Relaxed point defects in AlGa2N3 (Cmc21)

Each is one defect in a periodic cell, named by the atoms that it adds and removes. Nearby atoms may have rearranged, and its site needn't be the most stable one. Unless it was free, the lattice is the bulk crystal's, which may come from another functional.

N in place of one Ga atom (Al12Ga23N37, charge -4), loosely relaxed in r2SCAN:
72
Lattice="9.4686 0 0 0 0 10.2459 4.7343 -8.1965 5.123" pbc="T T T"
N 1.499 -0.931 1.948
N 7.888 -0.912 1.947
N 4.681 -0.809 1.854
Ga 3.15 -1.788 2.53
Ga 6.234 -1.782 2.522
Al 9.423 -1.816 2.557
N 4.779 -4.578 4.47
N 11.029 -4.491 4.528
N 7.915 -4.332 4.475
N 3.187 -1.785 4.501
N 9.459 -1.832 4.452
N 6.221 -1.73 4.497
N 12.988 -7.219 4.578
Ga 11.215 -6.355 5.132
Al 5.04 -6.339 5.14
Ga 3.196 -3.638 5.124
Ga 6.345 -3.591 5.121
Al 9.438 -3.634 5.113
Ga 1.555 -0.92 5.127
Al 4.702 -0.861 5.147
Ga 7.861 -0.905 5.13
N 4.781 -6.307 7.03
N 9.45 -3.562 7.01
N 4.644 -0.843 7.01
N 11.021 -6.369 7.083
N 3.183 -3.667 7.079
N 6.235 -3.606 7.084
N 1.488 -0.947 7.072
N 7.867 -0.912 7.092
N 7.911 -6.361 7.29
Ga 7.859 -4.545 7.646
Ga 6.349 -7.263 7.691
Ga 12.654 -7.255 7.666
Al 9.43 -7.248 7.653
Al 4.736 -4.549 7.688
Ga 11.006 -4.523 7.681
Ga 3.126 -1.794 7.724
Al 9.407 -1.811 7.691
Ga 6.208 -1.734 7.77
N 9.471 -7.336 9.565
N 12.641 -7.254 9.63
N 4.703 -4.654 9.575
N 7.906 -4.506 9.639
N 10.962 -4.536 9.631
N 9.397 -1.882 9.57
N 6.235 -7.28 9.673
N 3.135 -1.924 9.661
N 6.197 -1.906 9.697
Ga 7.895 -6.362 10.182
Al 9.422 -3.626 10.246
Ga 1.534 -0.97 10.222
Ga 7.778 -0.863 10.203
Al 4.54 -0.655 10.158
Al 4.701 -6.39 10.271
Ga 10.995 -6.384 10.267
Ga 3.146 -3.705 10.263
Ga 6.274 -3.685 10.265
N 4.652 -6.325 12.147
N 7.861 -6.334 12.114
N 9.441 -3.563 12.129
N 10.915 -6.337 12.175
N 3.176 -3.663 12.226
N 6.215 -3.654 12.212
Ga 6.278 -7.263 12.755
Al 4.71 -4.577 12.828
Ga 10.991 -4.537 12.807
Ga 12.461 -7.271 12.933
Ga 7.853 -4.542 12.867
Al 9.245 -7.277 13.077
N 10.452 -7.69 14.412
N 8.04 -7.46 14.619
N 6.507 -7.365 14.682

N in place of one Ga atom (Al12Ga23N37, charge +1, atomic moments summing to 0.8 μB), loosely relaxed in r2SCAN:
72
Lattice="9.4686 0 0 0 0 10.2459 4.7343 -8.1965 5.123" pbc="T T T"
N 4.724 -0.886 1.866
N 1.525 -0.935 1.966
N 7.929 -0.935 1.957
Ga 6.306 -1.824 2.545
Al 9.448 -1.856 2.571
Ga 3.163 -1.821 2.564
N 4.686 -4.571 4.446
N 10.994 -4.556 4.502
N 9.431 -1.956 4.469
N 3.171 -1.794 4.515
N 6.277 -1.828 4.502
N 6.501 -6.985 4.692
N 7.815 -4.848 4.698
Ga 11.066 -6.412 5.082
Ga 3.119 -3.634 5.127
Ga 1.545 -0.925 5.123
Al 4.725 -0.894 5.074
Ga 7.893 -0.935 5.13
Al 4.726 -6.282 5.164
N 7.622 -6.204 5.247
Al 9.462 -3.732 5.166
Ga 6.211 -3.648 5.157
N 7.815 -6.33 6.716
N 11.001 -6.383 7.044
N 4.693 -6.298 7.032
N 9.46 -3.589 7.032
N 4.742 -0.863 6.964
N 3.173 -3.652 7.081
N 6.231 -3.648 7.09
N 1.543 -0.888 7.109
N 7.938 -0.94 7.083
Al 9.451 -7.294 7.522
Ga 6.235 -7.28 7.638
Ga 7.865 -4.493 7.645
Ga 12.605 -7.286 7.686
Al 4.702 -4.544 7.714
Ga 11.032 -4.549 7.692
Ga 3.18 -1.797 7.667
Ga 6.299 -1.792 7.691
Al 9.481 -1.814 7.7
N 9.443 -7.33 9.449
N 6.274 -7.263 9.59
N 12.669 -7.279 9.64
N 4.733 -4.601 9.598
N 7.944 -4.551 9.594
N 11.008 -4.527 9.641
N 3.224 -1.786 9.623
N 6.319 -1.834 9.649
N 9.536 -1.828 9.599
Al 4.737 -6.369 10.247
Ga 7.914 -6.4 10.212
Ga 11.026 -6.39 10.203
Ga 3.163 -3.64 10.246
Al 9.476 -3.629 10.247
Al 4.775 -0.907 10.219
Ga 7.928 -0.913 10.248
Ga 6.321 -3.672 10.254
Ga 1.659 -0.883 10.28
N 7.981 -6.424 12.165
N 11.033 -6.407 12.158
N 4.782 -6.332 12.157
N 3.187 -3.664 12.197
N 6.296 -3.696 12.232
N 9.435 -3.626 12.166
Al 9.516 -7.317 12.811
Ga 12.657 -7.282 12.794
Ga 6.378 -7.229 12.826
Al 4.723 -4.561 12.803
Ga 7.894 -4.634 12.824
Ga 11.037 -4.57 12.792
N 9.63 -7.418 14.64
N 12.766 -7.269 14.75

N in place of one Ga atom (Al12Ga23N37, charge -1, atomic moments summing to 0.7 μB), loosely relaxed in r2SCAN:
72
Lattice="9.4686 0 0 0 0 10.2459 4.7343 -8.1965 5.123" pbc="T T T"
N 4.721 -0.873 1.877
N 7.916 -0.925 1.947
N 1.496 -0.973 1.982
Ga 6.289 -1.824 2.532
Al 9.431 -1.861 2.57
Ga 3.157 -1.81 2.561
N 12.789 -7.239 4.524
N 4.737 -4.564 4.45
N 11.027 -4.496 4.493
N 7.92 -4.379 4.5
N 3.185 -1.769 4.517
N 9.484 -1.831 4.464
N 6.252 -1.742 4.484
N 6.411 -7.2 4.765
Ga 11.067 -6.36 5.079
Ga 3.168 -3.623 5.112
Ga 6.33 -3.612 5.086
Al 9.452 -3.632 5.088
Al 4.725 -0.866 5.084
Ga 7.888 -0.914 5.115
Al 4.783 -6.287 5.184
Ga 1.564 -0.897 5.154
N 7.654 -7.219 5.564
N 7.772 -6.541 6.861
N 9.462 -3.583 6.99
N 4.725 -0.848 6.962
N 10.976 -6.378 7.054
N 4.693 -6.305 7.056
N 3.184 -3.648 7.071
N 6.227 -3.639 7.055
N 1.537 -0.891 7.13
N 7.921 -0.922 7.076
Ga 7.854 -4.565 7.506
Al 9.435 -7.307 7.598
Ga 6.19 -7.335 7.733
Ga 12.592 -7.276 7.682
Al 4.715 -4.541 7.697
Ga 11.023 -4.529 7.661
Ga 3.177 -1.794 7.677
Ga 6.28 -1.787 7.693
Al 9.455 -1.822 7.68
N 9.444 -7.299 9.501
N 7.929 -4.562 9.521
N 12.675 -7.249 9.638
N 4.727 -4.608 9.583
N 11.011 -4.51 9.612
N 9.454 -1.868 9.566
N 3.192 -1.795 9.627
N 6.265 -1.821 9.645
N 6.271 -7.248 9.658
Ga 7.903 -6.362 10.242
Ga 11.037 -6.364 10.196
Ga 6.319 -3.659 10.215
Ga 3.172 -3.636 10.24
Al 9.447 -3.645 10.202
Ga 7.879 -0.896 10.229
Al 4.699 -0.812 10.224
Al 4.738 -6.358 10.278
Ga 1.563 -0.974 10.283
N 11.056 -6.37 12.132
N 9.46 -3.6 12.094
N 7.98 -6.382 12.191
N 4.795 -6.333 12.186
N 3.205 -3.658 12.194
N 6.283 -3.676 12.17
Al 9.536 -7.281 12.79
Ga 12.651 -7.266 12.819
Al 4.75 -4.551 12.807
Ga 11.033 -4.538 12.781
Ga 6.408 -7.232 12.899
Ga 7.908 -4.546 12.884
N 9.792 -7.43 14.551

N in place of one Ga atom (Al12Ga23N37, charge -3, atomic moments summing to 0.7 μB), loosely relaxed in r2SCAN:
72
Lattice="9.4686 0 0 0 0 10.2459 4.7343 -8.1965 5.123" pbc="T T T"
N 4.688 -0.823 1.882
N 1.51 -0.931 1.958
N 7.901 -0.917 1.952
Ga 6.25 -1.784 2.542
Ga 3.156 -1.796 2.551
Al 9.434 -1.822 2.566
N 12.898 -7.23 4.545
N 4.774 -4.586 4.463
N 11.04 -4.482 4.527
N 7.931 -4.38 4.477
N 3.194 -1.782 4.512
N 9.464 -1.839 4.457
N 6.233 -1.746 4.512
Al 4.936 -6.341 5.143
Ga 3.198 -3.632 5.123
Ga 6.358 -3.62 5.118
Al 9.445 -3.643 5.114
Ga 1.558 -0.917 5.122
Al 4.711 -0.861 5.145
Ga 7.872 -0.909 5.13
Ga 11.192 -6.332 5.151
N 4.77 -6.311 7.027
N 9.46 -3.564 7.013
N 4.654 -0.835 7.021
N 11.036 -6.367 7.101
N 3.191 -3.665 7.076
N 6.247 -3.611 7.083
N 1.496 -0.936 7.073
N 7.88 -0.908 7.094
N 7.927 -6.369 7.243
Ga 7.874 -4.556 7.64
Ga 6.359 -7.254 7.679
Ga 12.653 -7.262 7.679
Al 9.443 -7.248 7.656
Al 4.742 -4.547 7.681
Ga 11.017 -4.524 7.686
Ga 3.128 -1.807 7.707
Ga 6.225 -1.753 7.747
Al 9.42 -1.814 7.688
N 9.477 -7.329 9.571
N 12.654 -7.256 9.635
N 4.724 -4.633 9.567
N 7.911 -4.499 9.636
N 10.978 -4.532 9.639
N 3.154 -1.915 9.649
N 9.41 -1.883 9.572
N 6.25 -7.273 9.666
N 6.207 -1.841 9.685
Al 4.716 -6.375 10.245
Ga 7.903 -6.355 10.189
Al 9.435 -3.632 10.248
Ga 7.817 -0.877 10.22
Al 4.569 -0.713 10.215
Ga 11.011 -6.384 10.26
Ga 3.161 -3.704 10.26
Ga 6.286 -3.648 10.254
Ga 1.537 -1.006 10.259
N 4.666 -6.303 12.12
N 7.881 -6.337 12.135
N 9.456 -3.568 12.129
N 10.944 -6.363 12.181
N 3.181 -3.664 12.22
N 6.23 -3.645 12.204
Ga 6.271 -7.247 12.715
Al 4.722 -4.56 12.82
Ga 11.003 -4.546 12.813
Ga 12.542 -7.25 12.868
Ga 7.867 -4.528 12.86
Al 9.314 -7.272 12.986
N 10.172 -7.533 14.543
N 7.8 -7.586 14.633
N 6.379 -7.359 14.67

N in place of one Al atom (Al11Ga24N37, charge +2), loosely relaxed in r2SCAN:
72
Lattice="9.4686 0 0 0 0 10.2459 4.7343 -8.1965 5.123" pbc="T T T"
N 4.733 -0.862 1.901
N 1.533 -0.949 1.957
N 7.93 -0.95 1.956
Ga 3.176 -1.828 2.562
Ga 6.288 -1.829 2.562
Al 9.466 -1.847 2.58
N 4.735 -4.916 4.546
N 7.94 -4.525 4.506
N 11 -4.525 4.505
N 3.214 -1.85 4.522
N 6.256 -1.852 4.522
N 9.469 -1.87 4.465
N 6.001 -7.107 4.605
N 12.939 -7.108 4.605
N 4.736 -6.365 5.107
Ga 7.898 -6.323 5.147
Ga 11.047 -6.324 5.146
Al 9.47 -3.623 5.132
Ga 1.573 -0.921 5.114
Al 4.735 -0.918 5.132
Ga 7.897 -0.921 5.112
Ga 3.129 -3.691 5.152
Ga 6.341 -3.694 5.153
N 4.734 -6.327 6.694
N 9.467 -3.593 7.021
N 4.734 -0.864 7.021
N 7.935 -6.39 7.073
N 11.001 -6.391 7.073
N 3.178 -3.657 7.08
N 6.286 -3.656 7.081
N 1.533 -0.906 7.091
N 7.933 -0.905 7.091
Ga 6.333 -7.302 7.617
Ga 12.605 -7.301 7.614
Al 4.733 -4.525 7.606
Al 9.468 -7.305 7.696
Ga 7.907 -4.541 7.707
Ga 11.027 -4.541 7.707
Ga 3.162 -1.795 7.684
Ga 6.306 -1.794 7.684
Al 9.467 -1.83 7.674
N 4.733 -4.602 9.503
N 6.264 -7.264 9.572
N 9.469 -7.343 9.589
N 12.673 -7.263 9.57
N 9.468 -1.879 9.565
N 3.171 -1.743 9.649
N 6.299 -1.744 9.648
N 7.926 -4.532 9.657
N 11.012 -4.531 9.656
Al 4.733 -6.364 10.186
Ga 7.891 -6.39 10.243
Ga 11.046 -6.389 10.242
Ga 3.169 -3.639 10.239
Ga 6.3 -3.641 10.238
Al 9.469 -3.642 10.254
Ga 1.51 -0.926 10.272
Al 4.734 -0.878 10.261
Ga 7.957 -0.926 10.271
N 4.733 -6.33 12.065
N 9.466 -3.597 12.141
N 7.907 -6.411 12.226
N 11.027 -6.41 12.226
N 3.216 -3.684 12.219
N 6.249 -3.684 12.221
Ga 6.252 -7.251 12.782
Al 9.468 -7.301 12.805
Ga 12.683 -7.25 12.781
Al 4.732 -4.629 12.783
Ga 7.9 -4.547 12.796
Ga 11.034 -4.546 12.795
N 9.471 -7.312 14.707

N in place of one Al atom (Al11Ga24N37, charge -2), loosely relaxed in r2SCAN:
72
Lattice="9.4686 0 0 0 0 10.2459 4.7343 -8.1965 5.123" pbc="T T T"
N 1.534 -0.989 1.943
N 4.721 -0.901 1.902
N 7.91 -0.971 2.002
Ga 3.165 -1.884 2.612
Ga 6.277 -1.878 2.611
Al 9.464 -1.854 2.573
N 4.803 -3.988 4.165
N 7.957 -4.533 4.503
N 10.996 -4.547 4.51
N 9.461 -1.866 4.463
N 3.15 -1.788 4.548
N 6.347 -1.715 4.561
N 12.709 -7.2 4.742
Ga 7.876 -6.408 5.087
Ga 3.246 -3.851 5.129
Ga 6.326 -3.63 5.096
Al 9.483 -3.63 5.112
Ga 1.567 -0.901 5.097
Al 4.72 -0.947 5.115
Ga 11.015 -6.378 5.174
Ga 7.935 -0.876 5.175
N 4.04 -6.111 5.492
N 4.504 -6.379 6.902
N 9.457 -3.594 7.007
N 4.738 -0.877 7.011
N 7.897 -6.415 7.057
N 10.922 -6.419 7.12
N 3.168 -3.678 7.09
N 6.257 -3.687 7.07
N 1.525 -0.932 7.056
N 7.952 -0.894 7.145
Ga 6.214 -7.299 7.52
Al 4.694 -4.598 7.634
Al 9.406 -7.336 7.697
Ga 12.524 -7.33 7.739
Ga 7.893 -4.572 7.655
Ga 11.016 -4.568 7.688
Ga 3.154 -1.821 7.654
Ga 6.311 -1.809 7.677
Al 9.481 -1.832 7.697
N 6.231 -7.245 9.55
N 4.756 -4.625 9.527
N 9.455 -7.356 9.588
N 10.995 -4.566 9.642
N 7.951 -4.546 9.604
N 3.241 -1.855 9.61
N 9.488 -1.9 9.583
N 6.313 -1.773 9.63
N 12.663 -7.238 9.675
Al 4.742 -6.361 10.248
Ga 7.872 -6.403 10.209
Ga 3.167 -3.68 10.199
Al 9.474 -3.652 10.248
Ga 6.333 -3.641 10.181
Ga 1.613 -0.935 10.227
Al 4.743 -0.919 10.248
Ga 11.024 -6.412 10.287
Ga 7.958 -0.91 10.306
N 4.77 -6.309 12.137
N 3.169 -3.696 12.123
N 6.329 -3.671 12.098
N 9.473 -3.615 12.135
N 7.951 -6.413 12.164
N 11.042 -6.431 12.253
Al 4.766 -4.514 12.736
Al 9.476 -7.318 12.819
Ga 7.899 -4.571 12.789
Ga 11.047 -4.563 12.808
Ga 6.317 -7.283 12.872
Ga 12.73 -7.222 12.948
N 6.418 -7.382 14.729
N 9.497 -7.358 14.702

N in place of one Al atom (Al11Ga24N37, charge -4), loosely relaxed in r2SCAN:
72
Lattice="9.4686 0 0 0 0 10.2459 4.7343 -8.1965 5.123" pbc="T T T"
N 1.565 -0.96 1.94
N 4.723 -0.886 1.893
N 7.949 -0.911 1.898
Al 9.473 -1.801 2.541
Ga 6.331 -1.786 2.57
Ga 3.174 -1.885 2.65
N 4.862 -4.291 4.199
N 9.473 -1.853 4.433
N 7.964 -4.515 4.532
N 10.955 -4.549 4.483
N 6.321 -1.742 4.521
N 3.205 -1.829 4.551
Ga 7.817 -6.399 5.092
Ga 6.306 -3.633 5.086
Al 9.492 -3.608 5.109
Ga 1.628 -0.967 5.136
Al 4.718 -0.946 5.115
Ga 7.923 -0.851 5.1
Ga 10.945 -6.376 5.202
Ga 3.325 -4.349 5.185
N 12.926 -6.398 5.519
N 9.465 -3.575 7.004
N 4.737 -0.865 7.015
N 7.915 -6.408 7.062
N 3.214 -3.747 7.093
N 6.291 -3.636 7.069
N 1.543 -0.96 7.082
N 7.954 -0.908 7.071
N 10.839 -6.379 7.189
Ga 12.687 -7.147 7.383
Ga 3.166 -1.862 7.636
Ga 6.347 -7.326 7.722
Al 9.4 -7.331 7.732
Ga 7.902 -4.566 7.657
Ga 11.018 -4.558 7.707
Ga 6.328 -1.781 7.663
Al 9.474 -1.819 7.679
N 4.838 -6.29 7.838
Al 4.783 -4.51 7.786
N 9.448 -7.359 9.61
N 12.598 -7.266 9.608
N 7.952 -4.542 9.62
N 9.484 -1.9 9.561
N 3.204 -1.816 9.605
N 6.278 -1.781 9.611
N 6.379 -7.336 9.707
N 10.999 -4.524 9.654
N 4.76 -4.442 9.67
Al 4.755 -6.356 9.891
Ga 11.039 -6.408 10.217
Ga 6.355 -3.602 10.242
Al 9.473 -3.636 10.248
Ga 1.583 -0.876 10.213
Al 4.722 -0.91 10.237
Ga 7.926 -0.91 10.194
Ga 7.912 -6.399 10.288
Ga 3.149 -3.623 10.258
N 4.778 -6.298 11.967
N 9.471 -3.576 12.131
N 7.956 -6.375 12.223
N 10.994 -6.394 12.178
N 3.171 -3.683 12.173
N 6.353 -3.615 12.152
Ga 12.716 -7.196 12.743
Al 4.784 -4.548 12.693
Ga 6.266 -7.256 12.818
Al 9.478 -7.298 12.827
Ga 11.035 -4.555 12.805
Ga 7.912 -4.535 12.829
N 12.506 -7.348 14.636
N 9.434 -7.353 14.709
N 6.339 -7.329 14.699

N in place of one Al atom (Al11Ga24N37, charge +1, atomic moments summing to 0.8 μB), loosely relaxed in r2SCAN:
72
Lattice="9.4686 0 0 0 0 10.2459 4.7343 -8.1965 5.123" pbc="T T T"
N 4.734 -0.866 1.899
N 1.537 -0.931 1.952
N 7.93 -0.931 1.953
Ga 3.168 -1.818 2.56
Ga 6.299 -1.819 2.56
Al 9.468 -1.833 2.564
N 4.731 -4.926 4.421
N 5.987 -7.103 4.48
N 12.957 -7.096 4.48
N 7.932 -4.529 4.512
N 11.003 -4.53 4.511
N 3.222 -1.87 4.52
N 6.25 -1.871 4.52
N 9.471 -1.88 4.453
N 4.728 -6.374 4.827
Ga 7.86 -6.336 5.138
Ga 11.073 -6.336 5.139
Ga 3.164 -3.727 5.143
Ga 6.302 -3.728 5.143
Al 9.468 -3.632 5.132
Ga 1.582 -0.947 5.12
Al 4.735 -0.923 5.125
Ga 7.891 -0.946 5.119
N 9.466 -3.601 7.021
N 4.734 -0.86 7.017
N 7.921 -6.405 7.069
N 11.012 -6.405 7.071
N 3.198 -3.666 7.081
N 6.266 -3.665 7.084
N 1.535 -0.933 7.085
N 7.933 -0.931 7.083
N 4.733 -6.324 7.236
Ga 6.297 -7.282 7.692
Al 9.467 -7.302 7.68
Ga 12.637 -7.282 7.693
Al 4.732 -4.551 7.709
Ga 7.895 -4.553 7.692
Ga 11.038 -4.552 7.692
Ga 3.164 -1.805 7.681
Ga 6.305 -1.804 7.68
Al 9.468 -1.838 7.68
N 9.469 -7.347 9.576
N 4.734 -4.538 9.597
N 7.928 -4.529 9.648
N 11.011 -4.529 9.647
N 9.469 -1.87 9.571
N 3.164 -1.724 9.646
N 6.309 -1.722 9.645
N 6.3 -7.291 9.653
N 12.639 -7.291 9.653
Al 4.734 -6.362 10.153
Al 9.469 -3.635 10.248
Ga 7.904 -6.389 10.252
Ga 11.034 -6.39 10.251
Ga 3.152 -3.613 10.253
Ga 6.318 -3.614 10.252
Ga 1.504 -0.878 10.26
Al 4.735 -0.873 10.259
Ga 7.968 -0.877 10.26
N 4.735 -6.328 12.033
N 9.467 -3.595 12.139
N 7.924 -6.402 12.223
N 11.01 -6.401 12.223
N 3.199 -3.669 12.216
N 6.267 -3.669 12.215
Ga 6.26 -7.261 12.718
Ga 12.676 -7.259 12.715
Al 4.733 -4.615 12.719
Al 9.468 -7.299 12.813
Ga 7.901 -4.544 12.802
Ga 11.034 -4.543 12.802
N 9.468 -7.307 14.711

N in place of one Al atom (Al11Ga24N37, charge -1, atomic moments summing to 0.8 μB), loosely relaxed in r2SCAN:
72
Lattice="9.4686 0 0 0 0 10.2459 4.7343 -8.1965 5.123" pbc="T T T"
N 1.529 -0.985 1.934
N 4.728 -0.878 1.889
N 7.918 -0.971 1.996
Ga 6.283 -1.854 2.586
Al 9.467 -1.855 2.577
Ga 3.166 -1.847 2.566
N 4.786 -4.293 4.308
N 7.955 -4.53 4.504
N 11.008 -4.526 4.514
N 9.463 -1.868 4.466
N 3.176 -1.78 4.515
N 6.313 -1.752 4.54
N 12.745 -7.234 4.738
Ga 7.875 -6.402 5.082
Ga 3.212 -3.703 5.103
Ga 6.316 -3.65 5.098
Al 9.476 -3.631 5.118
Ga 1.569 -0.9 5.096
Al 4.73 -0.917 5.115
Ga 11.003 -6.351 5.167
Ga 7.917 -0.9 5.167
N 3.872 -6.165 5.572
N 4.528 -6.392 6.87
N 9.459 -3.597 7.012
N 4.743 -0.868 7.007
N 7.894 -6.408 7.056
N 10.936 -6.413 7.114
N 3.17 -3.667 7.07
N 6.267 -3.678 7.072
N 1.536 -0.931 7.051
N 7.951 -0.893 7.142
Ga 6.245 -7.315 7.529
Al 4.701 -4.573 7.616
Al 9.412 -7.32 7.694
Ga 12.516 -7.346 7.749
Ga 7.893 -4.563 7.668
Ga 11.025 -4.558 7.689
Ga 3.164 -1.814 7.662
Ga 6.311 -1.81 7.677
Al 9.487 -1.834 7.689
N 6.237 -7.251 9.541
N 4.753 -4.631 9.513
N 9.46 -7.341 9.584
N 11.009 -4.556 9.644
N 7.949 -4.539 9.618
N 9.496 -1.902 9.576
N 3.245 -1.846 9.614
N 6.315 -1.778 9.632
N 12.664 -7.253 9.667
Al 4.743 -6.364 10.241
Ga 7.874 -6.394 10.213
Ga 3.182 -3.674 10.212
Ga 6.321 -3.65 10.197
Al 9.481 -3.652 10.249
Ga 1.612 -0.927 10.214
Al 4.751 -0.91 10.238
Ga 11.03 -6.398 10.28
Ga 7.964 -0.956 10.303
N 4.771 -6.311 12.128
N 6.303 -3.666 12.132
N 9.475 -3.609 12.137
N 7.95 -6.405 12.166
N 11.049 -6.417 12.249
N 3.192 -3.682 12.152
Al 9.481 -7.307 12.81
Ga 7.899 -4.563 12.793
Al 4.762 -4.536 12.783
Ga 11.052 -4.55 12.81
Ga 6.322 -7.28 12.868
Ga 12.727 -7.222 12.902
N 6.396 -7.36 14.735
N 9.51 -7.346 14.696

N in place of one Al atom (Al11Ga24N37, charge -3, atomic moments summing to 0.7 μB), loosely relaxed in r2SCAN:
72
Lattice="9.4686 0 0 0 0 10.2459 4.7343 -8.1965 5.123" pbc="T T T"
N 1.558 -0.955 1.941
N 7.948 -0.992 1.915
N 4.75 -0.849 1.903
Ga 3.181 -1.826 2.586
Ga 6.32 -1.817 2.579
Al 9.487 -1.826 2.557
N 4.737 -4.436 4.347
N 9.466 -1.833 4.439
N 7.936 -4.512 4.533
N 10.951 -4.404 4.501
N 3.199 -1.788 4.535
N 6.282 -1.784 4.524
Ga 7.846 -6.393 5.106
Ga 3.212 -3.705 5.104
Ga 6.25 -3.686 5.099
Al 9.431 -3.565 5.126
Ga 1.586 -0.918 5.141
Al 4.738 -0.91 5.133
Ga 7.894 -0.882 5.089
Ga 10.861 -6.172 5.245
N 12.609 -6.781 5.329
N 9.455 -3.58 7.012
N 7.954 -0.955 7.045
N 4.751 -0.846 7.028
N 7.931 -6.398 7.072
N 3.195 -3.656 7.083
N 6.279 -3.648 7.075
N 1.543 -0.942 7.081
N 10.879 -6.31 7.19
Ga 12.649 -7.224 7.357
Ga 6.327 -7.302 7.679
Al 9.436 -7.289 7.734
N 4.781 -6.308 7.67
Ga 7.89 -4.555 7.676
Al 4.746 -4.524 7.721
Ga 11.033 -4.5 7.734
Ga 3.172 -1.801 7.695
Ga 6.33 -1.803 7.674
Al 9.485 -1.831 7.681
N 9.461 -7.344 9.613
N 12.599 -7.296 9.587
N 4.747 -4.479 9.616
N 7.951 -4.544 9.642
N 9.568 -1.988 9.552
N 3.247 -1.791 9.645
N 6.296 -1.807 9.631
N 6.363 -7.31 9.665
N 11.041 -4.539 9.679
Al 4.736 -6.362 9.898
Ga 11.065 -6.408 10.226
Ga 7.994 -1.097 10.225
Ga 1.591 -0.879 10.214
Ga 7.905 -6.396 10.284
Al 9.503 -3.685 10.264
Ga 3.185 -3.618 10.273
Ga 6.32 -3.648 10.263
Al 4.775 -0.876 10.251
N 4.77 -6.3 11.969
N 9.475 -3.597 12.144
N 7.962 -6.382 12.22
N 11.026 -6.384 12.211
N 3.193 -3.657 12.202
N 6.302 -3.657 12.194
Ga 12.719 -7.257 12.693
Al 9.496 -7.279 12.831
Ga 6.267 -7.246 12.829
Al 4.748 -4.586 12.787
Ga 7.906 -4.544 12.829
Ga 11.05 -4.536 12.813
N 12.926 -7.609 14.553
N 6.396 -7.333 14.702
N 9.517 -7.307 14.715

Ga in place of one N atom (Al12Ga25N35, charge +2), loosely relaxed in r2SCAN:
72
Lattice="9.4686 0 0 0 0 10.2459 4.7343 -8.1965 5.123" pbc="T T T"
N 4.703 -0.879 1.889
N 1.472 -1.109 1.978
N 7.911 -0.954 1.968
Ga 3.141 -1.862 2.584
Al 9.413 -1.915 2.58
Ga 6.293 -1.834 2.561
N 7.951 -4.337 4.343
Ga 8.067 -6.207 4.377
N 12.703 -7.265 4.55
N 4.759 -4.608 4.473
N 11.01 -4.54 4.522
N 3.191 -1.814 4.536
N 6.267 -1.777 4.508
N 9.48 -1.844 4.468
N 6.385 -7.218 4.676
Ga 11.072 -6.38 5.132
Ga 3.179 -3.666 5.135
Ga 6.307 -3.622 5.105
Al 9.498 -3.596 5.109
Al 4.725 -0.935 5.135
Ga 7.901 -0.913 5.13
Al 4.748 -6.354 5.162
Ga 1.578 -0.979 5.216
Ga 7.485 -6.466 6.616
N 9.537 -3.52 6.999
N 4.736 -0.896 7.006
N 4.761 -6.361 7.06
N 10.982 -6.407 7.091
N 3.215 -3.688 7.084
N 6.264 -3.643 7.069
N 7.942 -0.923 7.085
N 1.574 -0.936 7.157
Ga 12.628 -7.306 7.704
Al 4.745 -4.582 7.708
Ga 11.057 -4.54 7.686
Ga 7.959 -4.341 7.659
Ga 3.191 -1.848 7.72
Ga 6.315 -1.786 7.687
Al 9.485 -1.788 7.71
Al 9.606 -7.425 7.798
Ga 6.108 -7.592 7.95
N 9.46 -7.334 9.632
N 12.666 -7.26 9.648
N 4.734 -4.623 9.586
N 7.936 -4.538 9.609
N 11.022 -4.528 9.627
N 9.476 -1.851 9.583
N 6.281 -1.787 9.632
N 3.212 -1.809 9.664
N 6.238 -7.308 9.823
Ga 7.885 -6.384 10.25
Ga 6.275 -3.636 10.199
Al 9.5 -3.623 10.215
Al 4.738 -0.904 10.241
Al 4.705 -6.358 10.309
Ga 11.064 -6.357 10.251
Ga 3.177 -3.658 10.265
Ga 1.588 -0.96 10.293
Ga 7.908 -0.924 10.261
N 6.219 -3.65 12.143
N 9.484 -3.623 12.082
N 11.042 -6.396 12.187
N 4.738 -6.331 12.2
N 3.196 -3.695 12.215
N 7.949 -6.383 12.302
Ga 7.873 -4.426 12.648
Al 9.554 -7.346 12.721
Ga 6.282 -7.297 12.787
Ga 12.639 -7.282 12.842
Al 4.727 -4.567 12.83
Ga 11.037 -4.556 12.808
N 9.561 -7.362 14.628
